Relaxed crystal structures

NaGeSbO5 (C2/c), relaxed in PBE:
{"group": "C2/c", "cell": {"a": 6.873, "b": 9.029, "c": 7.354, "beta": 115.15}, "sites": [["Na", "4e", 0, 0.3332, 0.25], ["Ge", "4e", 0, 0.6864, 0.25], ["Sb", "4a", 0, 0, 0], ["O", "4e", 0, 0.0795, 0.25], ["O", "8f", 0.109, 0.2029, 0.6154], ["O", "8f", 0.1917, 0.4378, 0.9203]]}

Hg2GeO4 (Fddd), relaxed in PBE:
{"group": "Fddd", "origin": 2, "cell": {"a": 6.731, "b": 11.514, "c": 11.837}, "sites": [["Ge", "8a", 0.125, 0.125, 0.125], ["Hg", "16g", 0.125, 0.125, 0.4433], ["O", "32h", -0.0229, 0.0408, 0.2195]]}

Ge3As4O12 (P-43m), relaxed in PBE:
{"group": "P-43m", "cell": {"a": 7.836}, "sites": [["Ge", "3d", 0.5, 0, 0], ["As", "4e", 0.1509, 0.1509, 0.1509], ["O", "12i", 0.1364, 0.1364, 0.3798]]}

GeAs2O5 (I-4), relaxed in PBE:
{"group": "I-4", "cell": {"a": 7.785, "c": 13.414}, "sites": [["Ge", "2a", 0, 0, 0], ["Ge", "2c", 0, 0.5, 0.25], ["As", "8g", 0.1638, 0.1362, 0.2015], ["O", "8g", 0.1785, 0.0526, 0.0771], ["O", "4e", 0, 0, 0.2564], ["O", "8g", 0.0248, 0.3178, 0.1714]]}

Ge3As4O12 (R3), relaxed in PBE:
{"group": "R3", "cell": {"a": 14.342, "c": 8.28}, "sites": [["Ge", "9b", 0.6981, 0.9642, 0.8334], ["As", "9b", 0.9244, 0.1305, 0.9967], ["As", "3a", 0, 0, 0.2396], ["O", "9b", 0.645, 0.957, 0.0292], ["O", "9b", 0.841, 1.0465, 0.834], ["O", "9b", 0.8327, 0.1647, 0.0961], ["O", "9b", 0.9013, 1.0211, 0.1335]]}

Ge3B4O12 (R3), relaxed in PBE:
{"group": "R3", "cell": {"a": 15.326, "c": 8.32}, "sites": [["Ge", "9b", 0.6507, 0.9463, 0.8334], ["B", "9b", 0.8194, 0.9596, -0.0163], ["B", "3a", 0, 0, -0.025], ["O", "9b", 0.6294, -0.0022, 0.01], ["O", "9b", 0.7396, 0.9083, 0.8786], ["O", "9b", 0.8234, 0.0248, 0.1026], ["O", "9b", 0.8972, 0.9402, -0.0308]]}

Ge5B2O13 (C2), relaxed in PBE:
{"group": "C2", "cell": {"a": 12.664, "b": 10.724, "c": 11.469, "beta": 132.12}, "sites": [["Ge", "2a", 0, 0.962, 0], ["Ge", "4c", 0.2768, 0.1047, 0.1376], ["Ge", "4c", 0.2071, 0.8627, 0.953], ["B", "4c", 0.4202, 0.3005, 0.3504], ["O", "4c", 0.1465, 0.0594, 0.1446], ["O", "4c", 0.0459, 0.865, 0.9154], ["O", "4c", 0.3329, 0.9714, 0.0993], ["O", "4c", 0.4164, 0.1737, 0.3222], ["O", "4c", 0.3468, 0.3901, 0.2331], ["O", "4c", 0.2115, 0.2136, -0.0157], ["O", "2b", 0, 0.8452, 0.5]]}

Ti2Ge3B2O13 (C2), relaxed in PBE:
{"group": "C2", "cell": {"a": 12.679, "b": 11.069, "c": 11.629, "beta": 131.27}, "sites": [["Ge", "2a", 0, 0.962, 0], ["Ti", "4c", 0.2753, 0.1218, 0.1418], ["Ge", "4c", 0.2057, 0.8823, 0.945], ["B", "4c", 0.4253, 0.3269, 0.3542], ["O", "4c", 0.1404, 0.06, 0.1386], ["O", "4c", 0.0559, 0.8654, 0.9283], ["O", "4c", 0.3198, 0.9957, 0.0774], ["O", "4c", 0.4106, 0.2052, 0.3181], ["O", "4c", 0.3635, 0.4161, 0.243], ["O", "4c", 0.2056, 0.2419, 1.0014], ["O", "2b", 0, 0.8691, 0.5]]}
